Relaxed surfaces of NiCu6Zn8 (Pm-3m)

Miller indices refer to the conventional cell with roughly a = 5.7 Å. A slab's termination, or an adsorbate's site, needn't be the most stable one. Unless it was free, the lattice is the bulk crystal's, which may come from another functional.

A (110) slab (18 Cu, 3 Ni and 24 Zn atoms), relaxed in r2SCAN with the first 23 atoms held:
45
Lattice="5.7787 0 0 0 8.1723 0 0 0 24.3901" pbc="T T F"
Zn 1.344 0 5.821
Zn 4.435 0 5.821
Cu 2.889 1.943 5.858
Zn 1.596 4.086 5.887
Zn 4.183 4.086 5.887
Cu 2.889 6.229 5.858
Cu 0 2.123 5.979
Cu 0 6.049 5.979
Cu 2.889 0 7.881
Zn 1.492 2.08 7.916
Zn 4.286 2.08 7.916
Cu 0 4.086 7.869
Zn 1.492 6.092 7.916
Zn 4.286 6.092 7.916
Ni 0 0 7.961
Cu 0 2.043 9.941
Cu 2.889 2.043 9.941
Zn 1.469 4.086 9.906
Zn 4.309 4.086 9.906
Cu 0 6.129 9.941
Cu 2.889 6.129 9.941
Zn 1.469 0 9.976
Zn 4.309 0 9.976
Cu 0 0 11.921
Cu 2.889 4.086 11.943
Zn 1.49 2.013 11.997
Zn 4.289 2.013 11.997
Ni 0 4.086 12.012
Zn 1.49 6.16 11.997
Zn 4.289 6.16 11.997
Zn 1.508 0 13.841
Zn 4.271 0 13.841
Cu 0 2.053 14.01
Zn 1.505 4.086 14.034
Zn 4.274 4.086 14.034
Cu 0 6.12 14.01
Cu 2.889 2.038 14.138
Cu 2.889 6.135 14.138
Ni 0 0 15.797
Cu 2.889 0 15.941
Cu 0 4.086 15.955
Zn 1.387 1.986 16.152
Zn 4.392 1.986 16.152
Zn 1.387 6.186 16.152
Zn 4.392 6.186 16.152

A (110) slab (18 Cu, 3 Ni and 24 Zn atoms), relaxed in r2SCAN with the first 22 atoms held:
45
Lattice="5.7787 0 0 0 8.1723 0 0 0 24.3901" pbc="T T F"
Zn 1.394 1.99 5.743
Zn 4.384 1.99 5.743
Zn 1.394 6.182 5.743
Zn 4.384 6.182 5.743
Cu 2.889 0 5.927
Cu 0 4.086 5.919
Ni 0 0 6.077
Cu 2.889 2.055 7.774
Cu 2.889 6.118 7.774
Cu 0 2.038 7.878
Zn 1.482 4.086 7.851
Zn 4.297 4.086 7.851
Cu 0 6.135 7.878
Zn 1.525 0 8.022
Zn 4.254 0 8.022
Cu 0 0 9.906
Zn 1.469 2.008 9.906
Zn 4.309 2.008 9.906
Ni 0 4.086 9.906
Cu 2.889 4.086 9.906
Zn 1.469 6.164 9.906
Zn 4.309 6.164 9.906
Zn 1.51 0 11.853
Zn 4.269 0 11.853
Cu 2.889 2.061 11.945
Cu 2.889 6.111 11.945
Cu 0 2.032 11.961
Zn 1.455 4.086 11.986
Zn 4.324 4.086 11.986
Cu 0 6.141 11.961
Ni 0 0 13.856
Cu 2.889 0 13.976
Zn 1.493 2.078 13.973
Zn 4.286 2.078 13.973
Cu 0 4.086 14.033
Zn 1.493 6.094 13.973
Zn 4.286 6.094 13.973
Cu 0 2.127 15.91
Cu 0 6.045 15.91
Zn 1.335 0 16.024
Zn 4.444 0 16.024
Cu 2.889 1.943 16.031
Zn 1.596 4.086 16.011
Zn 4.183 4.086 16.011
Cu 2.889 6.229 16.031

A (110) slab with H added as an adsorbate (36 Cu, 1 H, 6 Ni and 48 Zn atoms), relaxed in r2SCAN with the first 46 atoms held:
91
Lattice="5.7787 8.1723 0 -5.7787 8.1723 0 0 0 24.3901" pbc="T T F"
Zn -4.435 8.172 5.821
Zn -1.344 8.172 5.821
Zn 1.344 8.172 5.821
Zn 4.435 8.172 5.821
Zn -1.596 4.086 5.887
Zn 1.596 4.086 5.887
Cu -2.889 6.229 5.858
Cu 2.889 6.229 5.858
Cu -2.889 10.115 5.858
Cu 2.889 10.115 5.858
Zn -1.596 12.258 5.887
Zn 1.596 12.258 5.887
Cu 0 2.123 5.979
Cu 0 6.049 5.979
Cu 0 10.295 5.979
Cu 0 14.222 5.979
Cu 0 4.086 7.869
Zn -4.286 6.092 7.916
Zn -1.492 6.092 7.916
Zn 1.492 6.092 7.916
Zn 4.286 6.092 7.916
Cu -2.889 8.172 7.881
Cu 2.889 8.172 7.881
Zn -4.286 10.253 7.916
Zn -1.492 10.253 7.916
Zn 1.492 10.253 7.916
Zn 4.286 10.253 7.916
Cu 0 12.258 7.869
Ni 0 0 7.961
Ni 0 8.172 7.961
Cu 0 2.043 9.941
Zn -1.469 4.086 9.906
Zn 1.469 4.086 9.906
Cu -2.889 6.129 9.941
Cu 0 6.129 9.941
Cu 2.889 6.129 9.941
Cu -2.889 10.215 9.941
Cu 0 10.215 9.941
Cu 2.889 10.215 9.941
Zn -1.469 12.258 9.906
Zn 1.469 12.258 9.906
Cu 0 14.301 9.941
Zn -4.309 8.172 9.976
Zn -1.469 8.172 9.976
Zn 1.469 8.172 9.976
Zn 4.309 8.172 9.976
Cu 2.883 4.091 11.945
Cu -0.003 8.176 11.922
Cu 5.761 8.169 11.949
Ni 0.012 4.063 12.01
Zn -4.274 6.164 11.994
Zn -1.486 6.154 12
Zn 1.483 6.162 12.009
Zn 4.275 6.172 12.034
Zn -4.277 10.178 11.996
Zn -1.49 10.192 12.002
Zn 1.485 10.186 12.011
Zn 4.28 10.171 12.035
Ni 0.012 12.281 12.021
Cu 2.888 12.254 11.951
Zn -4.199 8.165 13.8
Zn -1.486 8.173 13.899
Zn 1.455 8.178 13.877
Cu 0.057 2.02 14.039
Zn -1.484 4.04 14.027
Cu -0.015 6.1 14.028
Zn 4.327 8.172 13.999
Cu -0.021 10.256 14.029
Zn -1.505 12.301 14.031
Cu 0.048 14.308 14.023
Zn 1.502 4.092 14.055
Cu -2.849 6.114 14.143
Cu -2.859 10.221 14.148
Zn 1.512 12.255 14.067
Cu 2.853 6.162 14.172
Cu 2.861 10.19 14.173
Ni -5.532 8.198 15.877
Ni -0.033 8.177 15.87
Cu -0.03 4.073 15.973
Cu -2.894 8.189 16.024
Cu 2.761 8.18 15.985
Cu -0.032 12.289 15.964
Zn 4.421 6.297 16.132
Zn 4.419 10.073 16.144
Zn 1.473 2.127 16.171
Zn -1.394 6.171 16.189
Zn 1.344 6.159 16.197
Zn -1.394 10.19 16.197
Zn 1.343 10.199 16.19
Zn 1.457 14.248 16.158
H -4.38 7.901 16.949

A (110) slab with H added as an adsorbate (36 Cu, 1 H, 6 Ni and 48 Zn atoms), relaxed in r2SCAN with the first 46 atoms held:
91
Lattice="5.7787 8.1723 0 -5.7787 8.1723 0 0 0 24.3901" pbc="T T F"
Zn -4.435 8.172 5.821
Zn -1.344 8.172 5.821
Zn 1.344 8.172 5.821
Zn 4.435 8.172 5.821
Zn -1.596 4.086 5.887
Zn 1.596 4.086 5.887
Cu -2.889 6.229 5.858
Cu 2.889 6.229 5.858
Cu -2.889 10.115 5.858
Cu 2.889 10.115 5.858
Zn -1.596 12.258 5.887
Zn 1.596 12.258 5.887
Cu 0 2.123 5.979
Cu 0 6.049 5.979
Cu 0 10.295 5.979
Cu 0 14.222 5.979
Cu 0 4.086 7.869
Zn -4.286 6.092 7.916
Zn -1.492 6.092 7.916
Zn 1.492 6.092 7.916
Zn 4.286 6.092 7.916
Cu -2.889 8.172 7.881
Cu 2.889 8.172 7.881
Zn -4.286 10.253 7.916
Zn -1.492 10.253 7.916
Zn 1.492 10.253 7.916
Zn 4.286 10.253 7.916
Cu 0 12.258 7.869
Ni 0 0 7.961
Ni 0 8.172 7.961
Cu 0 2.043 9.941
Zn -1.469 4.086 9.906
Zn 1.469 4.086 9.906
Cu -2.889 6.129 9.941
Cu 0 6.129 9.941
Cu 2.889 6.129 9.941
Cu -2.889 10.215 9.941
Cu 0 10.215 9.941
Cu 2.889 10.215 9.941
Zn -1.469 12.258 9.906
Zn 1.469 12.258 9.906
Cu 0 14.301 9.941
Zn -4.309 8.172 9.976
Zn -1.469 8.172 9.976
Zn 1.469 8.172 9.976
Zn 4.309 8.172 9.976
Cu -0.011 8.168 11.93
Cu 5.767 8.176 11.93
Cu -2.856 12.258 11.917
Cu -2.869 4.086 11.992
Ni -0.031 4.086 11.991
Zn -4.3 6.149 11.988
Zn 1.483 6.141 12.006
Zn -1.478 6.163 12.041
Zn 4.276 6.178 12.018
Zn -4.296 10.204 12.006
Zn -1.502 10.166 12.018
Zn 1.479 10.195 11.988
Zn 4.301 10.182 12.041
Ni -0.001 12.258 12.016
Zn -4.24 8.188 13.797
Zn 1.538 8.157 13.797
Zn 1.518 4.086 13.945
Zn -1.474 8.149 13.93
Zn 4.305 8.196 13.93
Cu 0.008 10.203 14.022
Zn -1.495 12.258 14.043
Cu 0.008 14.313 14.022
Cu 0.058 2.079 14.089
Zn -1.496 4.086 14.122
Cu -2.94 6.133 14.129
Cu 0.058 6.094 14.089
Cu 2.839 10.211 14.129
Zn 1.473 12.258 14.075
Cu 2.904 6.133 14.184
Cu -2.875 10.211 14.184
Ni 0.143 8.099 15.821
Ni -5.636 8.245 15.821
Cu 0.055 4.086 15.98
Cu -2.985 8.193 15.971
Cu 2.793 8.152 15.971
Cu -0.043 12.258 15.998
Zn -1.423 6.236 16.116
Zn 4.355 10.109 16.116
Zn 4.448 6.29 16.181
Zn -1.33 10.055 16.181
Zn 1.382 10.19 16.186
Zn 1.382 14.327 16.186
Zn 1.482 2.114 16.277
Zn 1.482 6.058 16.277
H 1.298 4.086 16.981

A (110) slab with S added as an adsorbate (36 Cu, 6 Ni, 1 S and 48 Zn atoms), relaxed in r2SCAN with the first 46 atoms held:
91
Lattice="5.7787 8.1723 0 -5.7787 8.1723 0 0 0 24.3901" pbc="T T F"
Zn -4.435 8.172 5.821
Zn -1.344 8.172 5.821
Zn 1.344 8.172 5.821
Zn 4.435 8.172 5.821
Zn -1.596 4.086 5.887
Zn 1.596 4.086 5.887
Cu -2.889 6.229 5.858
Cu 2.889 6.229 5.858
Cu -2.889 10.115 5.858
Cu 2.889 10.115 5.858
Zn -1.596 12.258 5.887
Zn 1.596 12.258 5.887
Cu 0 2.123 5.979
Cu 0 6.049 5.979
Cu 0 10.295 5.979
Cu 0 14.222 5.979
Cu 0 4.086 7.869
Zn -4.286 6.092 7.916
Zn -1.492 6.092 7.916
Zn 1.492 6.092 7.916
Zn 4.286 6.092 7.916
Cu -2.889 8.172 7.881
Cu 2.889 8.172 7.881
Zn -4.286 10.253 7.916
Zn -1.492 10.253 7.916
Zn 1.492 10.253 7.916
Zn 4.286 10.253 7.916
Cu 0 12.258 7.869
Ni 0 0 7.961
Ni 0 8.172 7.961
Cu 0 2.043 9.941
Zn -1.469 4.086 9.906
Zn 1.469 4.086 9.906
Cu -2.889 6.129 9.941
Cu 0 6.129 9.941
Cu 2.889 6.129 9.941
Cu -2.889 10.215 9.941
Cu 0 10.215 9.941
Cu 2.889 10.215 9.941
Zn -1.469 12.258 9.906
Zn 1.469 12.258 9.906
Cu 0 14.301 9.941
Zn -4.309 8.172 9.976
Zn -1.469 8.172 9.976
Zn 1.469 8.172 9.976
Zn 4.309 8.172 9.976
Cu 0 8.23 11.862
Cu 0 0.018 12.018
Cu -2.841 4.12 11.994
Ni 0 4.122 12.021
Cu 2.841 4.12 11.994
Zn -4.236 6.226 12.026
Zn -1.484 6.2 11.981
Zn 1.484 6.2 11.981
Zn 4.236 6.226 12.026
Zn -4.307 10.202 12.027
Zn 4.307 10.202 12.027
Zn -1.459 10.276 11.985
Zn 1.459 10.276 11.985
Ni 0 12.384 12.001
Zn -1.453 8.24 13.802
Zn 1.453 8.24 13.802
Cu 0 6.176 13.955
Zn -4.213 8.225 13.986
Zn 4.213 8.225 13.986
Cu 0 10.335 14.03
Zn -1.482 12.386 14.036
Zn 1.482 12.386 14.036
Cu 0 14.448 14.007
Cu 0 2.013 14.109
Zn -1.421 4.066 14.145
Zn 1.421 4.066 14.145
Cu -2.8 10.301 14.08
Cu 2.8 10.301 14.08
Cu -2.771 6.16 14.161
Cu 2.771 6.16 14.161
Ni 0 8.033 15.814
Ni 0 0.126 15.969
Cu -2.624 8 15.969
Cu 2.624 8 15.969
Cu 0 12.266 15.967
Zn -4.405 6.231 16.106
Zn 4.405 6.231 16.106
Cu 0 3.757 16.217
Zn -1.292 5.937 16.199
Zn 1.292 5.937 16.199
Zn -3.951 10.098 16.171
Zn -1.318 10.102 16.176
Zn 1.318 10.102 16.176
Zn 3.951 10.098 16.171
S 0 1.8 17.559

A (110) slab with S added as an adsorbate (36 Cu, 6 Ni, 1 S and 48 Zn atoms), relaxed in r2SCAN with the first 46 atoms held:
91
Lattice="5.7787 8.1723 0 -5.7787 8.1723 0 0 0 24.3901" pbc="T T F"
Zn -4.435 8.172 5.821
Zn -1.344 8.172 5.821
Zn 1.344 8.172 5.821
Zn 4.435 8.172 5.821
Zn -1.596 4.086 5.887
Zn 1.596 4.086 5.887
Cu -2.889 6.229 5.858
Cu 2.889 6.229 5.858
Cu -2.889 10.115 5.858
Cu 2.889 10.115 5.858
Zn -1.596 12.258 5.887
Zn 1.596 12.258 5.887
Cu 0 2.123 5.979
Cu 0 6.049 5.979
Cu 0 10.295 5.979
Cu 0 14.222 5.979
Cu 0 4.086 7.869
Zn -4.286 6.092 7.916
Zn -1.492 6.092 7.916
Zn 1.492 6.092 7.916
Zn 4.286 6.092 7.916
Cu -2.889 8.172 7.881
Cu 2.889 8.172 7.881
Zn -4.286 10.253 7.916
Zn -1.492 10.253 7.916
Zn 1.492 10.253 7.916
Zn 4.286 10.253 7.916
Cu 0 12.258 7.869
Ni 0 0 7.961
Ni 0 8.172 7.961
Cu 0 2.043 9.941
Zn -1.469 4.086 9.906
Zn 1.469 4.086 9.906
Cu -2.889 6.129 9.941
Cu 0 6.129 9.941
Cu 2.889 6.129 9.941
Cu -2.889 10.215 9.941
Cu 0 10.215 9.941
Cu 2.889 10.215 9.941
Zn -1.469 12.258 9.906
Zn 1.469 12.258 9.906
Cu 0 14.301 9.941
Zn -4.309 8.172 9.976
Zn -1.469 8.172 9.976
Zn 1.469 8.172 9.976
Zn 4.309 8.172 9.976
Cu -0.03 8.172 11.926
Ni 0.028 4.066 12.021
Cu 2.876 4.085 11.955
Zn -1.493 6.15 12.021
Zn -4.276 6.178 12.039
Zn 1.487 6.175 11.964
Zn 4.3 6.158 12.005
Cu -5.759 8.172 11.968
Zn -4.276 10.167 12.039
Zn -1.493 10.195 12.021
Zn 1.487 10.17 11.964
Zn 4.3 10.186 12.005
Ni 0.028 12.279 12.021
Cu 2.876 12.259 11.955
Zn 1.492 8.172 13.831
Zn -1.445 8.172 13.921
Zn 4.231 8.172 13.86
Zn -1.491 4.091 14.029
Cu 0.06 6.082 14.003
Zn -4.309 8.172 14.016
Cu 0.06 10.263 14.003
Zn -1.491 12.254 14.029
Cu -0.038 2.03 14.075
Zn 1.519 4.018 14.066
Cu 2.836 6.106 14.087
Cu 2.836 10.238 14.087
Zn 1.519 12.326 14.066
Cu -0.038 14.314 14.075
Cu -2.838 6.17 14.207
Cu -2.838 10.175 14.207
Ni 0.099 8.172 15.853
Cu 0.012 4.027 15.962
Cu 2.826 8.172 15.955
Ni 5.487 8.172 15.969
Cu 0.012 12.317 15.962
Cu -2.627 8.172 16.093
Zn -1.249 6.132 16.177
Zn 1.422 6.122 16.195
Zn 4.222 6.086 16.164
Zn -4.388 6.209 16.163
Zn -4.388 10.135 16.163
Zn -1.249 10.212 16.177
Zn 1.422 10.222 16.195
Zn 4.222 10.259 16.164
S -4.472 8.172 17.505

A (110) slab with S added as an adsorbate (36 Cu, 6 Ni, 1 S and 48 Zn atoms), relaxed in r2SCAN with the first 46 atoms held:
91
Lattice="5.7787 8.1723 0 -5.7787 8.1723 0 0 0 24.3901" pbc="T T F"
Zn -4.435 8.172 5.821
Zn -1.344 8.172 5.821
Zn 1.344 8.172 5.821
Zn 4.435 8.172 5.821
Zn -1.596 4.086 5.887
Zn 1.596 4.086 5.887
Cu -2.889 6.229 5.858
Cu 2.889 6.229 5.858
Cu -2.889 10.115 5.858
Cu 2.889 10.115 5.858
Zn -1.596 12.258 5.887
Zn 1.596 12.258 5.887
Cu 0 2.123 5.979
Cu 0 6.049 5.979
Cu 0 10.295 5.979
Cu 0 14.222 5.979
Cu 0 4.086 7.869
Zn -4.286 6.092 7.916
Zn -1.492 6.092 7.916
Zn 1.492 6.092 7.916
Zn 4.286 6.092 7.916
Cu -2.889 8.172 7.881
Cu 2.889 8.172 7.881
Zn -4.286 10.253 7.916
Zn -1.492 10.253 7.916
Zn 1.492 10.253 7.916
Zn 4.286 10.253 7.916
Cu 0 12.258 7.869
Ni 0 0 7.961
Ni 0 8.172 7.961
Cu 0 2.043 9.941
Zn -1.469 4.086 9.906
Zn 1.469 4.086 9.906
Cu -2.889 6.129 9.941
Cu 0 6.129 9.941
Cu 2.889 6.129 9.941
Cu -2.889 10.215 9.941
Cu 0 10.215 9.941
Cu 2.889 10.215 9.941
Zn -1.469 12.258 9.906
Zn 1.469 12.258 9.906
Cu 0 14.301 9.941
Zn -4.309 8.172 9.976
Zn -1.469 8.172 9.976
Zn 1.469 8.172 9.976
Zn 4.309 8.172 9.976
Ni 0 4.044 11.94
Cu -2.855 4.052 11.95
Cu 2.855 4.052 11.95
Cu 0 8.154 11.948
Cu 0 16.271 11.907
Zn -4.279 6.1 12.006
Zn -1.465 6.135 12.03
Zn 1.465 6.135 12.03
Zn 4.279 6.1 12.006
Zn -4.319 10.144 12.017
Zn 4.319 10.144 12.017
Zn -1.519 10.16 12.031
Zn 1.519 10.16 12.031
Ni 0 12.202 12.031
Zn -4.308 8.121 13.849
Zn 4.308 8.121 13.849
Zn -1.541 8.188 13.864
Zn 1.541 8.188 13.864
Zn -1.422 4.095 14.017
Zn 1.422 4.095 14.017
Cu 0 10.216 14.035
Zn -1.548 12.214 14.047
Zn 1.548 12.214 14.047
Cu 0 14.209 14.01
Cu 0 2.012 14.118
Cu 0 6.155 14.129
Cu -2.89 6.109 14.163
Cu 2.89 6.109 14.163
Cu -3.012 10.205 14.196
Cu 3.012 10.205 14.196
Ni 0 0.052 15.816
Ni 0 8.288 15.8
Cu 0 12.289 15.932
Cu 0 4.41 16.03
Cu -2.982 8.248 15.952
Cu 2.982 8.248 15.952
Zn -1.453 6.395 16.199
Zn 1.453 6.395 16.199
Zn -1.428 10.219 16.159
Zn 1.428 10.219 16.159
Zn -1.37 14.395 16.175
Zn 1.37 14.395 16.175
Zn -4.305 10.245 16.336
Zn 4.305 10.245 16.336
S 0 3.077 17.779

A (110) slab (36 Cu, 6 Ni and 48 Zn atoms), relaxed in r2SCAN with the first 46 atoms held:
90
Lattice="5.7787 8.1723 0 -5.7787 8.1723 0 0 0 24.3901" pbc="T T F"
Zn -4.435 8.172 5.821
Zn -1.344 8.172 5.821
Zn 1.344 8.172 5.821
Zn 4.435 8.172 5.821
Zn -1.596 4.086 5.887
Zn 1.596 4.086 5.887
Cu -2.889 6.229 5.858
Cu 2.889 6.229 5.858
Cu -2.889 10.115 5.858
Cu 2.889 10.115 5.858
Zn -1.596 12.258 5.887
Zn 1.596 12.258 5.887
Cu 0 2.123 5.979
Cu 0 6.049 5.979
Cu 0 10.295 5.979
Cu 0 14.222 5.979
Cu 0 4.086 7.869
Zn -4.286 6.092 7.916
Zn -1.492 6.092 7.916
Zn 1.492 6.092 7.916
Zn 4.286 6.092 7.916
Cu -2.889 8.172 7.881
Cu 2.889 8.172 7.881
Zn -4.286 10.253 7.916
Zn -1.492 10.253 7.916
Zn 1.492 10.253 7.916
Zn 4.286 10.253 7.916
Cu 0 12.258 7.869
Ni 0 0 7.961
Ni 0 8.172 7.961
Cu 0 2.043 9.941
Zn -1.469 4.086 9.906
Zn 1.469 4.086 9.906
Cu -2.889 6.129 9.941
Cu 0 6.129 9.941
Cu 2.889 6.129 9.941
Cu -2.889 10.215 9.941
Cu 0 10.215 9.941
Cu 2.889 10.215 9.941
Zn -1.469 12.258 9.906
Zn 1.469 12.258 9.906
Cu 0 14.301 9.941
Zn -4.309 8.172 9.976
Zn -1.469 8.172 9.976
Zn 1.469 8.172 9.976
Zn 4.309 8.172 9.976
Cu 0 0.015 11.942
Cu 0 8.191 11.927
Cu -2.887 4.101 11.952
Ni 0 4.102 12.017
Cu 2.887 4.101 11.952
Zn -4.282 6.177 12.013
Zn -1.493 6.175 12.007
Zn 1.493 6.175 12.007
Zn 4.282 6.177 12.013
Zn -4.291 10.2 12.019
Zn -1.49 10.202 12.009
Zn 1.49 10.202 12.009
Zn 4.291 10.2 12.019
Ni 0 12.277 12.006
Zn -4.267 8.188 13.884
Zn -1.492 8.185 13.874
Zn 1.492 8.185 13.874
Zn 4.267 8.188 13.884
Cu 0 6.13 14.019
Cu 0 10.246 14.034
Zn -1.496 12.282 14.048
Zn 1.496 12.282 14.048
Cu 0 14.314 14.029
Cu 0 2.059 14.058
Zn -1.499 4.092 14.054
Zn 1.499 4.092 14.054
Cu -2.875 6.148 14.162
Cu 2.875 6.148 14.162
Cu -2.869 10.226 14.157
Cu 2.869 10.226 14.157
Ni 0 0.002 15.832
Ni 0 8.159 15.838
Cu 0 4.06 15.979
Cu -2.862 8.162 15.978
Cu 2.862 8.162 15.978
Cu 0 12.263 15.972
Zn -1.377 6.161 16.188
Zn 1.377 6.161 16.188
Zn -4.367 10.145 16.178
Zn 4.367 10.145 16.178
Zn -1.376 10.158 16.191
Zn 1.376 10.158 16.191
Zn -1.394 14.359 16.175
Zn 1.394 14.359 16.175
